Relaxed structures: amorphous La95Si5 oxide

A learned potential made each cell by melting and quenching, and DFT then relaxed it at 0 K.

A cell of the glass, with its volume free (La38O61Si2), relaxed in r2SCAN+rVV10:
101
Lattice="11.9868 0 0 0 11.9868 0 0 0 11.9868" pbc="T T T"
O 2.078 2.469 0.025
Si 6.768 8.006 0.12
O 7.538 0.499 0.2
O 10.602 1.28 0.295
O 5.133 3.065 0.318
O 3.182 5.429 0.295
O 7.917 6.856 0.25
O 10.674 10.275 0.254
O 2.111 8.132 0.448
O 1.592 10.907 0.531
O 10.748 7.112 0.638
O 7.383 9.41 0.649
O 4.7 10.678 0.655
O 8.183 4.011 0.966
La 6.13 5.091 0.959
La 0.963 6.234 1.115
O 5.529 7.539 1.116
La 0.079 2.749 1.292
La 9.509 8.859 1.53
La 8.693 1.854 1.84
La 3.053 9.522 2.115
La 11.909 11.402 2.138
La 3.478 3.328 2.17
La 9.663 5.51 2.169
O 3.819 0.943 2.345
O 1.42 4.392 2.378
La 5.985 11.683 2.434
O 10.397 3.456 2.942
O 9.98 0.422 3.231
O 0.673 1.485 3.2
O 5.227 4.827 3.182
O 10.899 9.544 3.288
O 7.777 9.97 3.277
O 6.91 1.623 3.398
O 11.679 6.402 3.435
La 6.498 8.199 3.623
O 8.337 6.683 3.664
O 4.864 10.056 3.682
O 1.677 10.617 3.66
O 2.706 7.934 4.04
La 2.513 0.842 4.523
O 3.013 3.444 4.509
La 0.543 4.572 4.506
La 9.413 10.703 4.762
La 10.838 1.921 4.853
La 3.834 6.016 4.86
La 0.392 8.497 4.858
La 5.979 3.105 5.01
O 5.443 7.801 5.668
La 3.774 9.605 5.732
O 10.56 4.09 5.898
La 9.115 5.936 5.871
O 4.588 1.68 6.145
O 0.893 1.843 6.081
O 1.842 5.505 6.144
O 9.261 0.844 6.223
O 11.259 10.237 6.269
O 7.648 3.989 6.511
O 4.779 4.728 6.509
O 10.977 7.257 6.462
O 8.159 9.675 6.481
O 2.646 11.491 6.505
La 2.859 3.385 6.993
O 1.869 8.573 7.062
O 5.474 10.681 7.332
La 7.545 11.807 7.412
La 0.58 11.802 7.722
O 8.065 6.838 7.798
La 9.425 2.947 7.94
La 6.458 8.557 7.874
La 10.011 8.957 7.981
La 0.545 6.237 8.085
La 4.104 0.491 8.156
La 6.337 4.997 8.298
O 4.121 8.426 8.513
Si 2.537 8.807 8.54
O 2.158 1.552 8.932
O 1.951 4.49 8.948
O 10.976 4.525 8.928
O 11.05 1.416 8.999
O 5.137 2.993 8.955
O 8.119 1.171 9.178
O 2.215 10.271 9.202
O 8.094 10.268 9.177
O 11.254 10.512 9.31
O 8.12 4.079 9.594
O 10.988 7.486 9.587
O 1.886 7.687 9.572
La 0.437 2.946 9.94
O 5.043 0.485 10.334
O 5.307 5.498 10.48
La 9.841 11.946 10.533
La 3.607 3.819 10.577
La 9.808 5.756 10.599
O 6.156 8.308 10.623
La 6.786 2.361 10.664
La 0.448 9.263 10.939
La 6.451 10.78 10.903
La 3.892 7.316 11.015
La 3.237 0.389 11.914
O 11.534 4.565 11.854

A cell of the glass, with its volume free (La38O61Si2), relaxed in r2SCAN+rVV10:
101
Lattice="11.8849 0 0 0 11.8849 0 0 0 11.8849" pbc="T T T"
O 1.328 0.468 0.056
La 3.191 2.197 0.28
O 9.542 10.885 0.377
La 11.265 1.632 0.491
O 0.934 3.429 0.51
O 9.309 6.794 0.477
La 7.557 3.474 0.594
La 7.235 7.804 0.638
La 4.856 10.574 0.632
La 10.773 8.691 0.772
Si 8.381 11.857 1.047
O 5.353 3.09 1.511
O 3.115 6.2 1.643
O 7.062 11.067 1.609
O 9.822 3.737 1.744
O 7.041 5.642 1.693
O 2.93 9.348 1.658
O 3.833 0.438 1.889
O 11.549 6.632 2.109
O 5.564 8.446 2.123
La 1.68 11.237 2.212
O 9.085 0.753 2.307
La 1.181 4.737 2.53
La 5.017 5.097 2.53
O 8.733 8.548 2.569
O 11.749 9.753 2.707
O 11.88 1.035 2.846
La 9.161 6.182 3.024
O 2.849 3.257 3.242
La 3.541 7.984 3.372
La 5.052 1.68 3.578
La 6.972 9.733 3.648
La 9.737 2.593 3.91
La 10.394 11.149 3.987
La 0.32 7.896 4.149
O 11.851 3.757 4.404
O 1.992 6.131 4.365
O 5.375 3.842 4.46
O 2.036 11.467 4.578
O 8.869 4.532 4.665
O 5.691 11.581 4.674
La 1.303 1.784 4.821
O 10.415 6.814 4.944
O 7.683 1.967 4.981
O 4.728 6.394 4.974
O 5.172 8.911 5.132
O 7.272 7.326 5.155
O 8.464 10.501 5.271
La 3.25 4.381 5.405
O 2.295 8.821 5.411
O 3.66 1.736 5.647
O 11.077 9.431 5.553
Si 5.748 7.463 5.686
O 11.31 0.6 5.761
La 3.95 10.912 5.889
La 7.075 4.001 6.038
La 9.13 8.372 6.329
La 11.105 5.021 6.351
La 7.303 0.325 6.544
La 0.842 10.494 6.68
O 9.97 3.177 7.21
La 2.956 7.299 7.164
O 1.265 3.069 7.272
O 5.471 7.405 7.288
O 3.97 4.464 7.522
O 1.054 6.157 7.545
O 6.269 2.246 7.729
O 5.283 11.315 7.847
La 3.754 1.951 7.949
O 10.165 6.827 7.855
O 2.044 0.282 7.974
La 11.513 1.492 8.061
O 7.428 5.014 8.21
O 2.055 9.103 8.277
O 8 9.009 8.359
O 8.459 0.6 8.648
O 11.398 10.743 8.706
La 8.607 3.038 9.073
La 0.012 7.999 9.133
La 5.689 9.108 9.107
La 1.728 4.613 9.246
La 5.323 4.99 9.383
La 8.538 6.71 9.507
O 3.302 6.374 9.577
La 9.2 10.575 9.772
La 6.248 0.83 9.958
O 3.421 3.247 10.038
O 10.907 2.423 10.124
La 2.082 10.894 10.079
O 6.36 7.093 10.413
O 9.992 8.467 10.382
O 6.465 3.155 10.507
O 0.554 6.232 10.618
O 8.916 4.603 10.742
O 3.889 9.363 10.74
O 6.714 10.435 10.684
O 4.112 0.419 10.821
O 0.884 9.09 11.203
La 2.63 7.552 11.576
O 7.999 1.109 11.799
La 10.837 5.065 11.86

A cell of the glass, with its volume free (La38O61Si2), relaxed in r2SCAN+rVV10:
101
Lattice="11.9838 0 0 0 11.9838 0 0 0 11.9838" pbc="T T T"
O 1.461 3.61 0.013
La 6.514 4.086 0.109
O 8.727 8.061 0.081
O 6.405 0.638 0.199
La 1.039 5.883 0.211
La 7.355 10.251 0.156
O 10.501 1.594 0.502
Si 4.929 1.083 0.779
La 10.841 9.338 0.817
La 2.517 10.768 0.934
O 4.888 2.689 1.016
O 7.058 6.263 1.19
La 4.375 7.042 1.359
O 8.305 3.521 1.505
O 11.235 4.726 1.585
La 0.423 2.397 1.657
O 4.323 9.329 1.781
O 4.518 0.282 2.136
O 0.741 9.659 2.23
O 1.578 0.48 2.33
La 8.766 1.28 2.281
La 9.349 5.697 2.312
O 2.331 6.356 2.372
O 7.826 10.718 2.501
O 10.289 7.896 2.936
La 5.563 10.436 3.321
O 10.791 1.645 3.472
O 1.731 3.238 3.551
La 0.865 7.799 3.721
O 5.285 5.763 3.835
La 11.914 11.399 3.774
La 3.079 1.319 4.076
La 8.83 9.355 4.193
O 7.644 1.593 4.304
O 9.339 4.724 4.333
La 3.231 5.007 4.27
La 11.724 3.75 4.756
La 6.843 3.817 4.764
O 4.229 11.322 4.892
O 6.641 9.163 5.049
O 4.566 3.008 5.073
O 1.29 0.271 5.241
O 0.045 6.112 5.242
O 2.861 7.728 5.231
O 9.938 11.096 5.164
O 0.566 9.504 5.289
La 5.503 7.171 5.93
La 9.708 6.221 6.131
La 9.171 1.19 6.199
O 7.316 5.643 6.241
O 9.275 8.457 6.323
La 2.76 10.055 6.308
La 5.512 0.653 6.507
O 10.95 2.708 6.598
O 1.515 3.983 6.554
O 3.989 5.584 6.717
O 3.216 1.136 6.84
O 7.225 2.767 6.95
La 1.747 6.56 7.035
La 11.123 9.842 7.195
La 0.721 1.186 7.266
La 3.652 3.406 7.503
O 7.556 11.904 7.464
La 7.714 9.597 7.799
O 4.621 10.72 7.777
O 10.687 0.057 7.907
O 1.365 10.84 8.132
O 9.708 5.358 8.218
O 6.161 7.758 8.19
O 11.97 7.694 8.266
O 3.023 8.174 8.316
La 7.394 4.574 8.429
La 0.074 4.042 8.741
O 5.122 1.471 8.841
O 1.967 2.21 9.131
O 9.634 9.368 9.063
O 2.286 5.086 9.248
La 3.219 0.182 9.255
O 5.193 4.27 9.356
La 7.093 0.97 9.628
La 4.923 9.253 9.572
La 4.162 6.279 9.676
O 10.967 2.364 9.769
La 10.117 7.165 9.802
O 6.804 10.613 9.938
La 1.386 8.911 9.97
La 10.851 0.113 10.414
O 7.851 3.054 10.374
O 11.326 5.231 10.581
O 7.857 5.969 10.685
O 3.205 10.288 10.664
La 3.333 3.213 10.973
La 9.928 3.565 11.442
O 2.81 7.472 11.36
O 6.129 8.002 11.448
O 0.417 10.713 11.435
O 11.748 7.819 11.45
O 3.719 0.833 11.663
Si 7.439 7.086 11.805
O 4.393 5.222 11.855
O 9.399 11.034 11.908

A cell of the glass, with its volume free (La38O61Si2), relaxed in r2SCAN+rVV10:
101
Lattice="11.9955 0 0 0 11.9955 0 0 0 11.9955" pbc="T T T"
Si 4.18 2.4 0.085
O 4.172 4.067 0.14
O 4.403 10.543 0.109
O 5.743 1.957 0.256
O 6.862 6.163 0.487
La 2.972 8.452 0.646
O 7.364 9.677 0.577
O 0.129 2.297 0.655
O 9.039 3.248 0.792
La 1.674 4.085 0.828
O 8.468 0.347 0.989
O 11.527 5.344 0.955
O 3.154 1.962 1.3
O 11.405 11.055 1.34
O 2.55 6.263 1.55
La 11.227 7.457 1.733
O 5.126 8.119 1.694
La 7.605 7.864 2.041
La 4.893 5.762 2.104
La 0.897 0.77 2.351
La 7.484 2.015 2.39
La 10.698 3.777 2.625
La 5.067 10.376 2.707
La 9.375 10.975 2.727
O 2.741 10.022 2.759
O 5.998 3.735 2.908
O 9.711 8.572 3.042
O 5.525 0.669 3.109
O 10.872 1.377 3.124
O 1.082 3.653 3.146
O 0.816 8.336 3.244
O 7.148 9.78 3.547
La 3.982 2.458 3.592
La 1.515 5.925 3.745
O 6.776 6.608 3.841
O 11.064 5.936 3.864
Si 2.138 9.086 3.949
O 8.837 3.287 4.009
O 8.193 0.54 4.062
O 3.677 4.843 4.071
O 2.017 1.204 4.396
O 3.09 7.851 4.42
La 7.137 4.563 4.881
O 10.464 10.98 4.984
La 11.242 8.976 5.208
O 1.513 9.943 5.177
La 9.97 1.393 5.254
La 6.365 0.159 5.421
La 7.548 8.466 5.41
O 4.689 10.481 5.42
O 4.466 1.702 5.737
La 1.492 3.099 5.999
O 1.284 5.518 6.005
La 3.983 6.184 6.065
La 2.866 11.767 6.157
La 10.828 5.595 6.31
O 11.203 3.279 6.37
O 9.519 7.755 6.454
O 5.593 4.566 6.653
O 5.911 7.516 6.709
O 8.604 4.786 6.824
O 7.19 10.331 6.846
O 7.273 1.597 7.188
O 1.249 1.182 7.4
O 9.94 0.722 7.593
O 11.754 9.167 7.612
La 5.073 9.521 7.686
La 5.01 2.446 7.927
La 11.75 11.46 8.009
O 2.846 3.555 8.065
O 4.381 0.137 8.153
La 7.022 5.802 8.211
O 3.382 6.914 8.154
O 2.709 9.97 8.182
La 9.168 2.902 8.302
O 11.296 6.442 8.637
La 8.039 11.646 8.574
La 1.527 8.071 8.739
La 9.781 8.231 8.838
O 7.534 7.781 9.306
La 1.272 2.383 9.529
O 5.734 4.328 9.553
O 9.999 10.548 9.551
O 10.98 2.917 9.828
O 8.664 4.751 9.842
O 6.129 10.427 9.751
La 3.574 5.247 9.858
O 0.776 0.033 10.123
La 3.203 11.317 10.109
O 8.147 1.423 10.177
O 1.361 4.623 10.547
La 10.956 5.252 10.607
O 3.531 1.872 10.661
O 1.685 9.306 10.845
O 4.043 7.328 10.92
La 6.139 8.322 11.081
La 11.582 10.182 11.294
O 10.799 7.888 11.386
La 7.143 4.08 11.464
La 10.111 1.522 11.689
La 6.604 11.731 11.695

A cell of the glass, with its volume free (La38O61Si2), relaxed in r2SCAN+rVV10:
101
Lattice="12.0533 0 0 0 12.0533 0 0 0 12.0533" pbc="T T T"
O 10.752 7.891 0.03
O 11.269 10.879 0.126
O 10.586 4.781 0.211
O 7.525 5.311 0.16
O 1.855 7.233 0.236
O 5.672 11.841 0.242
O 1.477 4.266 0.48
La 0.91 9.415 0.542
O 11.557 1.759 0.559
O 2.406 11.397 0.811
O 8.223 1.124 0.869
La 8.733 3.47 0.969
O 8.721 10.101 1.172
La 3.873 3.226 1.342
La 0.111 6.125 1.343
La 6.45 9.742 1.296
La 3.684 7.589 1.747
La 10.156 0.098 1.851
O 6.22 3.117 1.939
O 4.2 5.348 2.275
Si 3.163 11.447 2.272
O 9.045 6.273 2.379
La 9.931 8.464 2.447
O 4.07 10.088 2.414
O 4.046 0.788 2.462
La 6.537 0.855 2.489
La 0.283 2.948 2.499
La 6.699 5.642 2.546
O 0.243 8.262 2.524
O 5.89 7.819 2.595
O 10.039 3.355 3.03
O 2.504 3.129 3.36
O 10.51 10.502 3.518
O 2.094 11.473 3.499
O 0.323 5.406 3.569
O 6.684 10.464 3.578
O 8.394 0.661 3.827
O 11.631 1.196 3.782
O 2.953 7.66 3.962
La 9.904 5.363 4.321
La 3.017 5.255 4.373
La 4.976 9.208 4.629
O 7.591 4.889 4.706
O 10.131 7.727 4.737
La 3.21 1.35 4.806
La 0.611 7.731 4.959
La 8.536 10.452 5.002
La 0.213 11.333 4.953
La 9.711 2.024 5.056
O 4.808 6.018 5.705
O 4.53 11.695 5.735
O 10.294 11.914 6.033
O 1.845 6.036 6.178
O 4.585 2.689 6.284
O 1.784 0.5 6.352
O 7.554 8.584 6.401
O 10.41 4.195 6.47
La 6.175 4.508 6.547
O 1.179 9.503 6.653
O 4.477 9.116 6.889
O 8.241 2.021 6.993
O 7.63 11.255 6.992
La 6.104 0.905 7.12
O 11.447 7.176 7.103
La 9.112 7.088 7.153
La 3.016 10.936 7.423
La 3.655 7.002 7.554
La 0.328 5.12 7.682
La 9.608 0.054 8.168
La 6.582 9.571 8.296
O 7.679 5.346 8.377
La 9.198 3.505 8.513
O 4.443 5.03 8.611
La 0.189 8.682 8.702
O 5.09 11.414 8.808
La 3.529 2.692 8.887
O 1.685 6.854 9
O 5.918 2.344 9.07
O 9.497 8.109 9.179
O 11.041 10.707 9.309
O 10.87 1.738 9.359
O 1.582 3.921 9.382
O 5.014 8.05 9.401
O 10.716 5.068 9.456
O 2.541 0.721 9.774
O 8.066 11.266 9.825
La 6.19 4.585 10.322
O 1.64 10.055 10.311
La 0.358 0.127 10.526
O 8.205 3.098 10.678
La 2.707 5.625 10.732
La 7.019 0.99 10.818
La 11.856 3.403 10.906
La 3.818 11.108 10.876
La 9.307 6.338 10.974
Si 5.443 7.897 10.955
La 9.454 9.765 10.974
O 4.163 3.547 11.102
O 7.035 8.282 11.145
O 4.925 6.455 11.52
O 4.612 8.996 11.87

A cell of the glass, with its volume free (La38O61Si2), relaxed in r2SCAN+rVV10:
101
Lattice="11.9946 0 0 0 11.9946 0 0 0 11.9946" pbc="T T T"
O 7.959 8.983 0.293
O 11.17 11.634 0.345
O 2.05 10.848 0.355
O 1.127 2.498 0.633
La 6.62 3.907 0.73
La 6.941 0.326 0.758
O 0.628 6.066 0.843
O 4.102 7.826 0.851
La 11.185 3.784 1.09
O 4.315 4.792 1.188
O 5.35 10.859 1.212
La 9.963 9.622 1.533
O 3.501 1.371 1.581
La 0.809 0.473 1.78
O 6.632 6.781 1.901
La 2.216 8.978 2.083
O 8.343 11.29 2.224
O 9.909 5.348 2.339
O 7.206 2.062 2.431
La 2.746 3.408 2.45
La 6.543 9.293 2.557
O 11.11 1.793 2.775
O 11.874 8.934 2.822
O 0.637 4.232 2.998
La 4.581 6.392 3.079
La 11.899 6.503 3.098
O 8.727 8.418 3.336
La 3.873 0.025 3.401
O 6.391 4.344 3.405
O 4.201 9.32 3.351
O 1.807 10.967 3.399
La 8.182 6.127 3.561
O 2.228 7.112 3.586
La 9.261 0.991 3.73
Si 6.607 2.791 3.778
O 2.29 1.965 4.229
O 5.323 1.941 4.311
O 3.514 4.676 4.376
O 6.536 10.315 4.735
O 7.73 2.548 4.939
La 0.266 3.036 4.91
O 5.925 7.315 4.87
La 0.776 9.767 5.29
O 11.991 5.84 5.383
La 8.623 9.188 5.543
O 8.998 11.478 5.523
La 4.502 9.325 5.604
O 10.448 1.884 5.678
O 4.068 11.699 5.779
La 2.244 6.005 5.852
O 8.644 6.567 5.894
La 6.539 0.275 5.983
La 3.796 2.972 6.001
O 10.818 9.104 6.335
O 2.381 8.396 6.375
O 0.8 11.535 6.725
O 1.661 3.61 6.764
La 8.911 3.087 7.024
La 6.512 6.422 6.953
O 4.367 5.237 7.161
La 10.747 6.72 7.219
La 10.59 0.007 7.281
O 7.831 1.136 7.689
O 5.094 8.308 7.759
O 10.427 4.579 7.925
O 7.613 8.914 7.863
O 5.768 10.886 7.86
La 2.841 0.048 8.003
O 4.65 2.047 8.001
O 7.25 4.473 8.178
Si 6.137 9.398 8.402
O 0.819 6.47 8.557
O 10.471 1.979 8.743
La 2.769 7.822 8.756
La 0.539 3.536 8.927
O 2.569 10.114 9.218
La 4.966 4.392 9.319
La 6.265 0.962 9.396
O 10.479 10.999 9.428
O 1.502 1.277 9.504
O 9.602 7.023 9.551
La 8.966 4.749 9.958
O 6.12 9.324 10.026
O 4.356 6.583 10.125
La 8.854 9.382 10.126
O 4.293 0.095 10.286
O 2.75 4.074 10.261
La 0.498 10.398 10.62
La 9.999 1.065 10.77
O 11.213 4.478 10.764
La 11.712 6.849 10.79
O 8.001 11.883 10.769
O 1.739 8.124 10.907
O 6.89 5.34 10.978
O 5.586 2.593 11.091
La 3.062 1.907 11.23
La 3.998 10.124 11.294
O 10.82 8.914 11.436
La 6.175 7.382 11.663
O 8.776 2.966 11.762
La 2.805 5.969 11.8
